Relaxed structures from a DFT study of a Ge dangling bond (backed by three O) near the interface of GeO2 on Ge(001)

They can include metastable forms and reference structures, such as a clean host or a free molecule. Learned potentials proposed many of the starting structures, and made any amorphous part.

A reaction's end (Ge124H8NO63, net moment 1 μB), relaxed in r2SCAN:
196
Lattice="11.3532 0 0 0 11.3532 0 0.4811 -0.3806 28.5721" pbc="T T T"
O 8.088 2.103 0.034
H 4.416 9.327 0.121
O 4.938 4.895 0.155
O 5.785 0.571 0.527
O 3.151 2.859 0.808
O 8.563 8.243 0.764
H 11.118 5.476 0.988
Ge 9.754 9.495 1.244
Ge 2.066 7.435 1.265
Ge 7.152 1.371 1.371
Ge 1.979 1.67 1.438
Ge 3.876 9.188 1.534
Ge 4.238 4.06 1.554
Ge 10.192 4.429 1.607
Ge 7.443 7.163 1.699
Ge 0.208 8.419 2.607
Ge 8.607 11.199 2.645
Ge 3.074 11.217 2.71
Ge 0.19 2.77 2.762
Ge 2.926 5.665 2.797
Ge 5.877 2.816 2.864
Ge 5.749 8.405 2.901
Ge 8.733 5.655 3.071
Ge 10.071 1.28 4.091
Ge 1.525 9.903 4.129
Ge 4.468 1.288 4.199
Ge 1.551 4.212 4.227
Ge 7.21 9.886 4.207
Ge 7.257 4.188 4.333
Ge 4.411 6.93 4.299
Ge 10.225 7.113 4.276
Ge 8.716 2.71 5.606
Ge 3.021 2.754 5.573
Ge 2.963 8.449 5.577
Ge 8.692 8.497 5.605
Ge 0.125 11.277 5.588
Ge 5.862 -0.063 5.676
Ge 0.199 5.622 5.691
Ge 5.824 5.569 5.736
Ge 1.571 1.349 6.99
Ge 10.107 4.165 7.038
Ge 7.284 7.047 7.033
Ge 4.407 9.842 7.022
Ge 7.296 1.338 7.076
Ge 4.403 4.129 7.096
Ge 1.617 7.032 7.084
Ge 10.086 9.88 7.068
Ge 2.986 -0.075 8.409
Ge 0.189 2.759 8.449
Ge 8.682 5.603 8.428
Ge 8.693 -0.069 8.51
Ge 5.861 2.739 8.482
Ge 3.022 5.598 8.498
Ge 0.164 8.439 8.462
Ge 5.846 8.438 8.452
Ge 4.407 1.314 9.857
Ge 10.14 1.348 9.9
Ge 1.589 4.166 9.903
Ge 7.278 4.199 9.859
Ge 4.46 7.013 9.902
Ge 10.094 6.999 9.872
Ge 1.606 9.852 9.854
Ge 7.249 9.853 9.901
Ge 0.211 -0.105 11.287
Ge 5.788 -0.097 11.295
Ge 3.029 2.736 11.305
Ge 8.723 2.816 11.263
Ge 5.862 5.57 11.309
Ge 11.513 5.591 11.298
Ge 8.675 8.413 11.298
Ge 3.036 8.46 11.284
Ge 7.223 1.411 12.579
Ge 1.644 1.273 12.728
Ge 4.435 4.163 12.742
Ge 1.607 7.025 12.662
Ge 7.253 6.993 12.732
Ge 10.142 9.821 12.686
Ge 10.121 4.183 12.761
Ge 4.4 9.852 12.79
Ge 8.639 -0.027 13.889
Ge 0.238 2.702 14.093
Ge 5.869 2.733 14.144
Ge 2.984 5.607 14.1
Ge 0.238 8.401 14.14
Ge 8.697 5.63 14.169
Ge 5.805 8.385 14.161
Ge 3.009 -0.099 14.286
Ge 7.338 9.872 15.331
Ge 10.082 1.252 15.365
Ge 1.647 4.124 15.514
Ge 7.269 4.19 15.558
Ge 4.3 7.023 15.625
Ge 10.196 6.976 15.589
Ge 4.552 1.267 15.656
Ge 1.564 9.793 15.736
Ge 9.186 8.959 16.596
Ge 8.951 2.888 16.748
Ge 10.9 10.786 16.745
Ge 3.375 3.034 16.913
Ge 11.363 5.259 16.907
Ge 5.658 5.464 16.905
Ge 6.034 11.115 16.922
O 10.118 4.069 17.322
Ge 2.948 8.378 17.262
O 4.507 4.262 17.55
H 6.896 0.589 17.871
O 6.423 6.376 18.24
O 8.415 8.846 18.211
O 8.434 2.145 18.288
H 0.578 5.595 18.265
O 10.798 0.177 18.382
O 2.632 2.399 18.401
Ge 4.694 9.682 18.379
O 2.104 7.375 18.552
O 3.923 11.044 19.238
O 10.669 7.455 19.347
O 6.686 3.825 19.592
O 1.116 9.685 19.595
Ge 9.206 8.386 19.692
O 5.468 8.689 19.655
Ge 8.227 2.99 19.784
Ge 6.364 7.193 19.786
Ge 0.966 7.952 19.762
Ge 11.11 10.748 19.899
Ge 2.652 2.964 20.043
O 9.592 4.003 20.141
O 1.102 3.689 20.348
O 3.808 4.246 20.321
O 7.96 7.481 20.493
O 9.765 9.816 20.559
Ge 5.483 4.372 20.755
Ge 3.977 0.186 20.889
O 11.636 0.613 20.998
O 5.719 6.085 21.014
O 3.022 1.631 21.123
O 8.057 1.866 21.119
Ge 10.961 3.876 21.212
O 5.64 0.524 21.345
O 1.261 7.575 21.45
O 3.432 10.22 21.888
O 10.895 5.405 21.999
Ge 6.589 1.801 22.051
O 5.756 3.351 22.174
O 10.716 2.719 22.484
O 5.672 8.418 22.535
Ge 11.334 1.107 22.634
Ge 0.422 6.695 22.723
Ge 4.355 9.436 23.136
O 10.033 0.159 23.3
O 10.416 7.511 23.533
O 1.41 0.949 23.617
H 4.029 3.107 23.617
O 7.685 6.386 23.628
O 7 1.401 23.694
Ge 6.097 7.146 23.697
O 3.123 3.378 23.81
O 4.679 6.091 23.842
O 1.657 6.166 23.846
O 3.178 8.521 24.034
O 4.977 10.749 24.141
Ge 9.209 6.684 24.531
Ge 3.178 6.815 24.469
O 7.917 10.195 24.483
Ge 6.547 -0.035 24.565
Ge 2.074 2.25 24.609
Ge 9.545 10.769 24.765
O 0.645 3.184 24.917
O 9.982 5.194 25.034
O 6.014 8.178 25.131
O 10.636 9.604 25.372
O 2.899 1.479 25.942
Ge 11.15 4.277 25.961
O 8.722 7.611 25.953
O 6.524 0.558 26.224
N 9.374 0.635 26.233
H 9.876 1.551 26.211
O 3.12 6.602 26.197
H 8.38 0.867 26.392
O 1.693 10.215 26.428
Ge 7.077 7.963 26.488
Ge 11.589 9.345 26.823
O 10.24 3.065 26.875
O 0.518 7.648 26.874
Ge 2.686 0.148 27.05
H 9.677 0.164 27.094
O 0.89 5.012 27.091
O 6.356 6.608 27.287
Ge 1.804 6.516 27.389
O 6.975 9.441 27.426
O 4.223 10.724 27.356
Ge 5.949 10.877 27.535
O 8.039 4.389 27.722
O 10.691 9.899 28.237
Ge 9.289 3.331 28.354
O 1.817 0.66 28.473
Ge 6.885 5.467 28.513

A reaction's end (Ge124H8NO63, net moment 1 μB), relaxed in r2SCAN under constraints:
196
Lattice="11.3532 0 0 0 11.3532 0 0.4811 -0.3806 28.5721" pbc="T T T"
O 5.078 4.799 0.129
H 4.409 9.348 0.105
O 5.941 0.675 0.408
Ge 7.733 0.913 0.5
O 7.909 2.68 0.514
O 3.19 2.847 0.816
O 8.604 8.269 0.836
H 11.281 5.657 1.214
Ge 2.115 7.416 1.3
Ge 1.965 1.7 1.419
Ge 9.831 9.464 1.38
Ge 4.402 3.943 1.527
Ge 3.886 9.212 1.517
Ge 10.29 4.566 1.619
Ge 7.457 7.171 1.711
Ge 8.61 11.262 2.602
Ge 0.253 8.352 2.694
Ge 3.03 11.214 2.715
Ge 5.994 2.625 2.827
Ge 0.205 2.827 2.756
Ge 3.049 5.608 2.762
Ge 5.746 8.411 2.901
Ge 8.727 5.646 3.098
Ge 10.073 1.327 4.061
Ge 4.46 1.28 4.191
Ge 1.592 4.234 4.212
Ge 1.528 9.89 4.161
Ge 7.197 9.938 4.162
Ge 7.229 4.147 4.298
Ge 4.421 6.937 4.306
Ge 10.215 7.084 4.323
Ge 0.102 -0.066 5.573
Ge 8.709 2.723 5.605
Ge 3.01 2.752 5.578
Ge 2.97 8.445 5.602
Ge 8.681 8.527 5.586
Ge 5.838 -0.07 5.678
Ge 0.213 5.604 5.707
Ge 5.827 5.56 5.727
Ge 1.559 1.341 6.986
Ge 10.115 4.146 7.043
Ge 7.287 7.051 7.014
Ge 4.415 9.827 7.04
Ge 7.29 1.333 7.064
Ge 4.406 4.123 7.088
Ge 1.617 7.024 7.094
Ge 10.075 9.89 7.063
Ge 2.979 -0.086 8.406
Ge 8.682 5.598 8.415
Ge 8.674 -0.075 8.513
Ge 0.175 2.736 8.462
Ge 5.856 2.727 8.48
Ge 3.014 5.578 8.505
Ge 0.147 8.432 8.459
Ge 5.847 8.42 8.462
Ge 1.594 9.843 9.849
Ge 4.398 1.304 9.855
Ge 10.122 1.332 9.91
Ge 1.579 4.143 9.905
Ge 7.272 4.193 9.85
Ge 4.456 6.993 9.904
Ge 10.081 6.989 9.87
Ge 7.242 9.839 9.907
Ge 0.195 -0.124 11.291
Ge 5.773 -0.113 11.296
Ge 3.017 2.716 11.31
Ge 8.699 2.801 11.267
Ge 5.853 5.55 11.315
Ge 11.495 5.57 11.292
Ge 3.019 8.438 11.277
Ge 8.662 8.396 11.304
Ge 7.198 1.397 12.588
Ge 1.631 1.253 12.73
Ge 4.42 4.143 12.745
Ge 1.591 7.001 12.653
Ge 7.24 6.973 12.738
Ge 10.128 9.803 12.688
Ge 10.104 4.165 12.759
Ge 4.385 9.831 12.785
Ge 8.623 -0.043 13.888
Ge 11.573 2.681 14.09
Ge 2.964 5.584 14.098
Ge 11.576 8.375 14.134
Ge 5.838 2.71 14.16
Ge 8.68 5.606 14.176
Ge 5.783 8.36 14.163
Ge 2.989 -0.129 14.289
Ge 7.319 9.854 15.323
Ge 10.07 1.23 15.365
Ge 1.626 4.102 15.513
Ge 7.247 4.167 15.562
Ge 4.274 6.995 15.628
Ge 10.185 6.957 15.588
Ge 4.519 1.24 15.675
Ge 1.547 9.756 15.733
Ge 9.167 8.939 16.587
Ge 8.933 2.866 16.744
Ge 10.892 10.759 16.738
Ge 3.328 3.005 16.939
Ge 11.345 5.239 16.912
Ge 5.633 5.437 16.91
Ge 6.012 11.084 16.922
O 10.075 4.075 17.309
Ge 2.916 8.338 17.275
O 4.494 4.216 17.539
H 6.873 0.56 17.872
O 6.37 6.377 18.235
O 8.385 8.807 18.19
O 8.444 2.125 18.285
H 0.56 5.552 18.275
O 10.849 0.145 18.369
O 2.527 2.435 18.421
Ge 4.664 9.654 18.372
O 2.071 7.326 18.551
O 3.893 11.034 19.198
O 10.635 7.422 19.34
O 6.727 3.841 19.576
O 1.114 9.618 19.628
Ge 9.184 8.373 19.679
O 5.44 8.677 19.654
Ge 8.252 2.976 19.784
Ge 6.337 7.179 19.794
Ge 0.935 7.888 19.78
Ge 11.131 10.721 19.9
Ge 2.63 2.946 20.086
O 9.638 3.95 20.174
O 3.821 4.212 20.278
O 1.119 3.678 20.525
O 7.937 7.472 20.483
O 9.743 9.817 20.508
Ge 5.49 4.342 20.73
Ge 3.977 0.151 20.861
O 11.681 0.6 20.971
O 5.705 6.056 21.009
O 3.044 1.6 21.126
O 8.054 1.823 21.081
O 5.651 0.488 21.268
Ge 10.936 3.788 21.336
O 1.216 7.443 21.451
O 3.44 10.16 21.826
Ge 6.586 1.756 22.012
O 5.755 3.308 22.135
O 10.854 5.286 22.185
O 10.607 2.563 22.531
O 5.667 8.361 22.499
Ge 11.323 0.976 22.641
Ge 0.384 6.643 22.787
Ge 4.367 9.407 23.095
O 10.232 -0.249 23.197
H 4.049 3.078 23.536
O 1.404 0.989 23.637
O 7.014 1.38 23.645
O 10.395 7.516 23.565
O 3.152 3.382 23.724
O 7.683 6.365 23.653
Ge 6.088 7.112 23.686
O 4.658 6.071 23.854
O 1.639 6.188 23.926
O 3.179 8.522 24.013
O 4.988 10.744 24.044
Ge 6.552 -0.049 24.539
Ge 3.182 6.833 24.493
O 7.912 10.199 24.465
Ge 2.079 2.315 24.574
Ge 9.19 6.702 24.584
Ge 9.535 10.84 24.785
O 0.728 3.354 24.897
O 10.028 5.263 25.126
O 5.957 8.162 25.102
H 8.797 1.65 25.518
O 10.419 9.606 25.617
N 9.376 0.9 25.883
O 2.901 1.577 25.934
Ge 11.23 4.358 26.017
O 8.632 7.574 26.009
O 6.334 0.604 26.143
H 10.246 1.33 26.177
O 3.172 6.67 26.237
O 1.592 10.381 26.371
Ge 6.989 7.985 26.484
O 0.603 7.75 26.899
Ge 11.568 9.44 26.9
Ge 2.618 0.261 27.039
O 10.377 3.146 26.967
O 0.958 5.11 27.172
Ge 1.854 6.621 27.417
O 6.255 6.679 27.364
O 6.819 9.465 27.398
O 4.114 10.829 27.515
Ge 5.857 10.951 27.48
O 8.222 4.666 27.637
H 8.844 0.108 27.739
Ge 9.386 3.562 28.361
O 1.742 0.797 28.454
Ge 6.926 5.511 28.487
O 10.941 9.88 28.478

A reaction's end (Ge124H8NO63, net moment 1 μB), relaxed in r2SCAN:
196
Lattice="11.3532 0 0 0 11.3532 0 0.4811 -0.3806 28.5721" pbc="T T T"
O 10.744 10.14 0.018
H 4.378 9.391 0.133
O 5.072 4.841 0.153
O 5.79 0.592 0.476
O 3.216 2.856 0.835
O 8.682 8.242 0.788
H 11.186 5.407 0.978
Ge 7.208 1.351 1.277
Ge 2.057 7.481 1.277
Ge 9.873 9.441 1.409
Ge 2.035 1.676 1.47
Ge 4.314 4.062 1.56
Ge 10.252 4.383 1.621
Ge 3.891 9.201 1.559
Ge 7.521 7.162 1.673
Ge 8.644 11.199 2.637
Ge 3.106 11.214 2.748
Ge 0.247 2.753 2.803
Ge 5.951 2.786 2.839
Ge 2.965 5.67 2.773
Ge 0.265 8.373 2.761
Ge 5.798 8.393 2.874
Ge 8.784 5.635 3.063
Ge 10.109 1.265 4.104
Ge 4.534 1.276 4.202
Ge 1.619 4.206 4.237
Ge 1.58 9.902 4.195
Ge 7.252 9.872 4.197
Ge 7.308 4.167 4.324
Ge 4.456 6.921 4.284
Ge 10.265 7.047 4.343
Ge 3.077 2.737 5.577
Ge 8.759 2.697 5.617
Ge 3.024 8.433 5.599
Ge 8.725 8.474 5.614
Ge 0.156 11.27 5.62
Ge 0.254 5.572 5.732
Ge 5.867 5.553 5.723
Ge 5.908 11.263 5.682
Ge 1.613 1.343 7.002
Ge 7.315 7.029 7.04
Ge 4.455 9.826 7.042
Ge 7.335 1.321 7.08
Ge 4.448 4.12 7.096
Ge 10.148 4.132 7.065
Ge 1.662 7.017 7.096
Ge 10.116 9.861 7.08
Ge 3.021 -0.091 8.415
Ge 8.716 5.586 8.432
Ge 8.723 -0.087 8.521
Ge 0.226 2.733 8.473
Ge 5.895 2.723 8.484
Ge 3.06 5.579 8.508
Ge 0.198 8.42 8.469
Ge 5.883 8.417 8.468
Ge 4.437 1.301 9.86
Ge 10.169 1.326 9.915
Ge 1.621 4.15 9.912
Ge 7.308 4.184 9.862
Ge 4.491 6.997 9.914
Ge 10.123 6.983 9.876
Ge 1.636 9.839 9.857
Ge 7.28 9.836 9.912
Ge 0.238 -0.128 11.297
Ge 5.814 -0.111 11.3
Ge 3.056 2.718 11.312
Ge 8.744 2.799 11.27
Ge 5.89 5.551 11.316
Ge 11.536 5.573 11.3
Ge 3.059 8.445 11.288
Ge 8.703 8.394 11.306
Ge 7.237 1.401 12.59
Ge 1.667 1.258 12.732
Ge 4.455 4.149 12.746
Ge 1.622 7.015 12.659
Ge 7.28 6.974 12.738
Ge 10.163 9.805 12.694
Ge 10.141 4.168 12.763
Ge 4.422 9.841 12.791
Ge 8.661 -0.036 13.891
Ge 0.254 2.686 14.091
Ge 2.995 5.596 14.088
Ge 0.25 8.378 14.144
Ge 5.877 2.72 14.158
Ge 8.719 5.611 14.181
Ge 5.825 8.37 14.155
Ge 3.028 -0.113 14.291
Ge 7.351 9.865 15.321
Ge 10.103 1.241 15.371
Ge 1.653 4.122 15.503
Ge 7.285 4.171 15.567
Ge 4.312 7.006 15.608
Ge 10.211 6.961 15.606
Ge 4.55 1.265 15.677
Ge 1.579 9.772 15.725
Ge 9.196 8.955 16.589
Ge 10.926 10.77 16.739
Ge 8.964 2.869 16.76
Ge 3.356 3.043 16.925
Ge 11.373 5.237 16.922
Ge 5.666 5.454 16.893
Ge 6.044 11.106 16.911
Ge 2.953 8.349 17.243
O 10.116 4.062 17.343
O 4.515 4.255 17.549
H 6.904 0.562 17.877
O 6.413 6.422 18.202
O 8.41 8.868 18.2
O 8.462 2.118 18.3
H 0.598 5.537 18.285
Ge 4.683 9.684 18.347
O 10.864 0.152 18.381
O 2.506 2.497 18.396
O 2.096 7.327 18.512
O 3.899 11.061 19.175
O 10.643 7.435 19.306
O 6.71 3.858 19.527
O 5.473 8.731 19.642
O 1.145 9.616 19.611
Ge 0.952 7.883 19.726
Ge 9.204 8.395 19.675
Ge 8.218 2.972 19.787
Ge 6.359 7.228 19.754
Ge 11.163 10.711 19.894
Ge 2.614 2.986 20.061
O 9.601 3.943 20.206
O 3.802 4.246 20.279
O 7.952 7.499 20.478
O 9.791 9.81 20.543
O 1.102 3.694 20.552
Ge 5.483 4.403 20.676
Ge 3.936 0.185 20.834
O 0.377 0.574 20.982
O 5.684 6.115 20.951
O 2.984 1.616 21.079
O 7.991 1.844 21.107
O 5.587 0.543 21.308
Ge 10.911 3.785 21.342
O 1.217 7.422 21.396
O 3.402 10.192 21.805
Ge 6.497 1.844 22.013
O 5.816 3.45 22.113
O 10.814 5.278 22.202
O 10.611 2.534 22.541
O 5.632 8.399 22.517
Ge 11.44 0.999 22.637
Ge 0.392 6.635 22.733
Ge 4.316 9.438 23.076
O 10.401 -0.246 23.295
O 1.502 1.049 23.637
O 3.375 3.115 23.63
O 7.659 6.387 23.615
O 10.434 7.514 23.566
O 6.886 1.455 23.665
Ge 6.073 7.15 23.697
O 1.671 6.149 23.823
O 4.644 6.103 23.872
O 3.128 8.555 23.991
H 3.942 3.765 24.063
O 4.912 10.755 24.08
O 7.89 10.291 24.329
Ge 6.47 -0.019 24.511
Ge 9.189 6.678 24.52
Ge 3.142 6.872 24.473
H 8.775 1.973 24.602
Ge 2.154 2.361 24.606
Ge 9.461 10.952 24.728
O 0.813 3.452 24.851
O 9.89 5.159 25.057
O 6.007 8.198 25.118
N 9.092 1.376 25.368
H 9.853 1.874 25.887
O 8.725 7.669 25.899
H 8.309 1.319 26.036
O 2.899 1.682 26.032
Ge 11.184 4.371 25.955
O 10.118 10.159 26.09
O 6.487 0.527 26.178
O 3.075 6.641 26.192
O 1.539 10.525 26.284
O 0.548 7.915 26.483
Ge 7.081 7.964 26.469
O 10.434 3.058 26.885
Ge 11.561 9.567 26.896
Ge 2.667 0.271 27.036
O 0.738 5.273 27.114
O 6.443 6.538 27.219
Ge 1.684 6.78 27.314
O 4.174 10.753 27.296
O 6.902 9.405 27.441
Ge 5.911 10.869 27.503
O 8.18 4.367 27.699
Ge 9.4 3.264 28.333
O 1.853 0.701 28.51
O 8.615 1.674 28.48
Ge 7 5.437 28.475

A reaction's end (Ge124H8NO63, net moment 1 μB), relaxed in r2SCAN under constraints:
196
Lattice="11.3532 0 0 0 11.3532 0 0.4811 -0.3806 28.5721" pbc="T T T"
O 5.028 4.812 0.114
H 4.374 9.326 0.086
O 5.797 0.597 0.52
O 3.164 2.84 0.821
O 8.583 8.241 0.787
H 11.148 5.456 1.018
Ge 7.206 1.38 1.289
Ge 2.081 7.464 1.302
Ge 9.767 9.497 1.279
Ge 1.977 1.663 1.445
Ge 4.288 4.031 1.521
Ge 3.891 9.205 1.512
Ge 10.196 4.409 1.597
Ge 7.457 7.135 1.669
Ge 0.212 8.424 2.632
Ge 8.612 11.206 2.631
Ge 3.064 11.205 2.724
Ge 0.198 2.77 2.769
Ge 5.926 2.793 2.829
Ge 2.969 5.65 2.755
Ge 5.754 8.38 2.877
Ge 8.747 5.642 3.064
Ge 10.078 1.277 4.083
Ge 1.531 9.893 4.149
Ge 4.505 1.274 4.172
Ge 1.574 4.216 4.202
Ge 7.21 9.885 4.176
Ge 7.269 4.179 4.319
Ge 4.417 6.921 4.286
Ge 10.24 7.09 4.274
Ge 3.039 2.743 5.543
Ge 8.721 2.701 5.601
Ge 2.972 8.434 5.58
Ge 8.698 8.488 5.58
Ge 0.121 11.269 5.588
Ge 0.217 5.605 5.684
Ge 5.828 5.555 5.719
Ge 5.871 11.271 5.666
Ge 1.583 1.344 6.965
Ge 10.118 4.151 7.025
Ge 7.292 7.039 7.008
Ge 4.416 9.83 7.015
Ge 7.303 1.323 7.064
Ge 4.412 4.115 7.077
Ge 1.623 7.017 7.078
Ge 10.085 9.867 7.056
Ge 2.991 -0.084 8.392
Ge 0.195 2.742 8.435
Ge 8.685 5.59 8.407
Ge 5.856 8.425 8.439
Ge 8.692 -0.085 8.502
Ge 5.863 2.722 8.468
Ge 3.024 5.574 8.488
Ge 0.16 8.421 8.451
Ge 4.408 1.302 9.844
Ge 7.281 4.186 9.839
Ge 1.606 9.843 9.831
Ge 10.143 1.332 9.884
Ge 1.591 4.145 9.891
Ge 4.468 6.995 9.882
Ge 10.088 6.985 9.858
Ge 7.252 9.837 9.893
Ge 8.717 2.797 11.245
Ge 0.212 -0.12 11.272
Ge 5.787 -0.112 11.281
Ge 3.03 2.719 11.297
Ge 5.865 5.555 11.295
Ge 11.505 5.569 11.276
Ge 3.034 8.443 11.256
Ge 8.675 8.396 11.292
Ge 7.215 1.399 12.569
Ge 1.602 7.009 12.628
Ge 1.643 1.256 12.715
Ge 4.436 4.151 12.727
Ge 10.117 4.164 12.741
Ge 7.252 6.975 12.723
Ge 10.143 9.811 12.672
Ge 4.398 9.835 12.768
Ge 8.638 -0.036 13.874
Ge 5.86 2.721 14.14
Ge 11.584 2.684 14.073
Ge 2.977 5.598 14.071
Ge 0.243 8.383 14.114
Ge 5.796 8.367 14.145
Ge 8.695 5.606 14.157
Ge 3.006 -0.121 14.273
Ge 7.332 9.86 15.305
Ge 10.082 1.237 15.355
Ge 1.643 4.114 15.48
Ge 7.272 4.167 15.554
Ge 4.285 7.006 15.604
Ge 10.202 6.961 15.559
Ge 4.537 1.256 15.651
Ge 1.57 9.76 15.718
Ge 9.183 8.94 16.562
Ge 10.908 10.758 16.712
Ge 8.958 2.872 16.752
Ge 3.345 3.027 16.908
Ge 11.37 5.253 16.885
Ge 5.652 5.452 16.876
Ge 6.037 11.111 16.898
O 10.105 4.088 17.295
Ge 2.952 8.361 17.268
O 4.508 4.239 17.512
H 6.911 0.596 17.828
H 0.598 5.59 18.236
O 6.374 6.445 18.17
O 8.416 8.808 18.169
O 10.85 0.141 18.34
O 8.48 2.142 18.299
O 2.519 2.469 18.375
Ge 4.698 9.693 18.363
O 2.107 7.367 18.556
O 3.915 11.059 19.187
O 10.677 7.442 19.329
O 6.769 3.908 19.524
O 5.503 8.738 19.639
O 1.132 9.662 19.647
Ge 6.36 7.215 19.747
Ge 9.211 8.375 19.66
Ge 8.27 3.012 19.791
Ge 0.968 7.928 19.783
Ge 11.126 10.744 19.885
Ge 2.628 2.959 20.048
O 9.661 3.989 20.165
O 3.859 4.177 20.25
O 7.964 7.46 20.448
O 1.141 3.747 20.48
O 9.75 9.823 20.492
Ge 5.524 4.389 20.683
Ge 3.983 0.207 20.847
O 11.619 0.663 20.935
O 5.66 6.114 20.932
O 2.922 1.569 21.057
O 8.059 1.881 21.101
O 5.632 0.649 21.217
Ge 10.968 3.833 21.315
O 1.252 7.487 21.453
O 3.517 10.205 21.831
Ge 6.579 1.863 22.035
O 5.877 3.469 22.128
O 10.9 5.325 22.177
O 10.671 2.634 22.541
O 5.705 8.384 22.549
Ge 11.298 1.013 22.617
Ge 0.42 6.681 22.784
O 10.187 -0.2 23.145
Ge 4.434 9.479 23.12
O 3.377 2.894 23.599
O 10.416 7.532 23.555
O 1.327 0.962 23.688
O 6.974 1.454 23.658
O 7.706 6.391 23.707
Ge 6.117 7.15 23.752
O 4.661 6.126 23.928
O 1.685 6.258 23.931
H 3.934 3.559 24.019
O 3.211 8.622 24.023
O 5.043 10.791 24.099
Ge 3.194 6.952 24.526
O 7.925 10.228 24.496
Ge 6.605 0.032 24.575
Ge 2.102 2.247 24.59
Ge 9.238 6.72 24.605
Ge 9.56 10.863 24.75
O 0.909 3.487 24.873
H 8.546 2.896 25.03
O 10.109 5.313 25.182
O 5.998 8.201 25.166
O 10.502 9.594 25.484
N 9.388 1.048 25.647
H 10.229 1.581 25.826
O 2.812 1.556 26.033
Ge 11.32 4.381 26.025
O 8.706 7.608 26.031
O 6.465 0.605 26.226
O 3.162 6.825 26.272
O 1.651 10.258 26.423
H 8.881 0.974 26.523
Ge 7.063 7.992 26.52
Ge 11.524 9.443 26.869
O 10.534 3.134 26.977
O 0.508 7.744 27.023
Ge 2.65 0.17 27.067
O 1.054 5.128 27.18
O 6.356 6.608 27.307
Ge 1.848 6.68 27.446
O 4.189 10.765 27.424
O 6.899 9.439 27.49
Ge 5.931 10.921 27.513
O 8.152 4.411 27.669
Ge 9.375 3.308 28.29
O 10.749 9.955 28.363
O 1.793 0.633 28.52
O 8.616 1.715 28.518
Ge 6.948 5.43 28.459
